Relaxed surfaces of WPt3 (C2/m)

Miller indices refer to the conventional cell with roughly a = 8.8 Å, b = 3.9 Å, c = 7.9 Å, beta = 116.6°. A slab's termination, or an adsorbate's site, needn't be the most stable one. Unless it was free, the lattice is the bulk crystal's, which may come from another functional.

A (31-2) slab (30 Pt and 10 W atoms), relaxed in r2SCAN:
40
Lattice="7.3279 0 0 1.0293 7.3229 0 0 0 23.911" pbc="T T F"
Pt 1.762 3.204 7.319
Pt 2.22 0.422 7.36
Pt 4.422 2.223 7.408
Pt 6.569 4.199 7.393
Pt 3.942 5.055 7.423
Pt 6.066 6.895 7.439
W 7.074 1.497 7.595
W 1.335 5.836 7.6
W 3.958 0.837 9.62
W 5.512 5.309 9.624
Pt 1.344 1.643 9.679
Pt 6.018 2.605 9.674
Pt 3.453 3.541 9.746
Pt 0.817 4.451 9.748
Pt 2.935 6.272 9.71
Pt 7.587 7.159 9.662
W 0.836 0.184 11.949
Pt 5.53 1.026 11.929
Pt 2.908 1.976 11.892
Pt 4.466 6.575 11.897
Pt 7.654 2.944 12.019
Pt 5.032 3.894 11.982
W 2.398 4.735 11.962
Pt 7.126 5.667 12.014
Pt 2.417 0.469 14.163
Pt 7.109 1.379 14.165
Pt 4.544 2.315 14.237
Pt 1.89 3.277 14.232
Pt 4.004 5.084 14.249
Pt 1.328 5.97 14.201
W 6.604 4.083 14.291
W 6.08 6.934 14.287
W 3.487 3.423 16.316
W 2.928 6.407 16.311
Pt 3.992 0.721 16.518
Pt 6.139 2.697 16.503
Pt 5.525 5.348 16.472
Pt 7.649 7.188 16.488
Pt 1.472 1.716 16.592
Pt 1.013 4.498 16.551

A (112) slab (30 Pt and 10 W atoms), relaxed in r2SCAN:
40
Lattice="4.8254 0 0 0.0857 11.1113 0 0 0 23.9377" pbc="T T F"
Pt 4.392 0.622 7.392
Pt 2.045 2.036 7.414
Pt 4.464 3.523 7.384
Pt 4.53 6.24 7.402
Pt 2.071 7.603 7.427
Pt 2.088 10.377 7.416
W 2.081 4.846 7.601
W 4.531 8.908 7.576
W 2.836 0.675 9.529
Pt 0.437 1.967 9.739
Pt 2.833 3.356 9.704
Pt 0.5 4.814 9.7
Pt 2.895 6.214 9.69
W 0.483 7.572 9.659
Pt 2.933 9.027 9.719
Pt 0.448 10.355 9.702
W 1.271 3.377 11.905
Pt 3.768 7.559 11.937
Pt 1.325 8.946 11.929
Pt 1.313 0.6 11.984
Pt 3.635 1.922 11.954
Pt 3.709 4.687 12.009
Pt 1.266 6.074 12
W 3.763 10.256 12.033
Pt 4.511 0.555 14.198
Pt 4.586 3.278 14.236
Pt 2.101 4.606 14.219
Pt 2.139 7.419 14.248
Pt 4.534 8.819 14.238
Pt 2.202 10.276 14.233
W 4.551 6.061 14.278
W 2.113 1.847 14.408
W 2.954 8.787 16.337
W 0.504 4.725 16.362
Pt 2.903 0.486 16.524
Pt 0.556 1.899 16.546
Pt 2.947 3.256 16.522
Pt 2.964 6.03 16.511
Pt 0.504 7.393 16.535
Pt 0.571 10.11 16.554

A (001) slab (12 Pt and 4 W atoms), relaxed in r2SCAN:
16
Lattice="3.8996 0 0 -1.9498 4.4139 0 0 0 27.958" pbc="T T F"
Pt 0 4.049 7.495
Pt 1.95 2.201 8.299
W 0 0.435 9.034
Pt 0 3.096 10.054
Pt 1.95 1.249 10.894
W 1.95 3.968 11.804
Pt 0 2.195 12.616
Pt 1.95 0.397 13.516
Pt 1.95 3.142 14.442
Pt 0 1.344 15.342
W 0 3.984 16.154
Pt 1.95 2.29 17.064
Pt 0 0.443 17.904
W 0 3.104 18.924
Pt 1.95 1.338 19.659
Pt 1.95 3.904 20.463

A (20-1) slab (18 Pt and 6 W atoms), relaxed in r2SCAN:
24
Lattice="3.8996 0 0 1.9498 7.1332 0 0 0 27.3768" pbc="T T F"
Pt 3.9 4.828 7.514
Pt 1.95 0.295 8.044
Pt 1.951 2.946 8.545
W 1.95 5.701 9.06
W 3.9 1.418 9.58
Pt 3.9 4.09 10.113
Pt 3.9 6.846 10.668
Pt 1.95 2.404 11.267
Pt 1.95 5.248 11.754
Pt 3.9 0.804 12.366
Pt 3.9 3.521 12.925
W 3.9 6.269 13.402
W 1.95 1.947 13.975
Pt 1.95 4.695 14.452
Pt 3.899 0.279 15.011
Pt 3.899 2.968 15.623
Pt 3.9 5.812 16.11
Pt 1.95 1.37 16.709
Pt 1.95 4.126 17.264
W 1.949 6.798 17.797
W 3.899 2.516 18.317
Pt 3.899 5.271 18.832
Pt 1.95 0.787 19.333
Pt 1.949 3.388 19.863
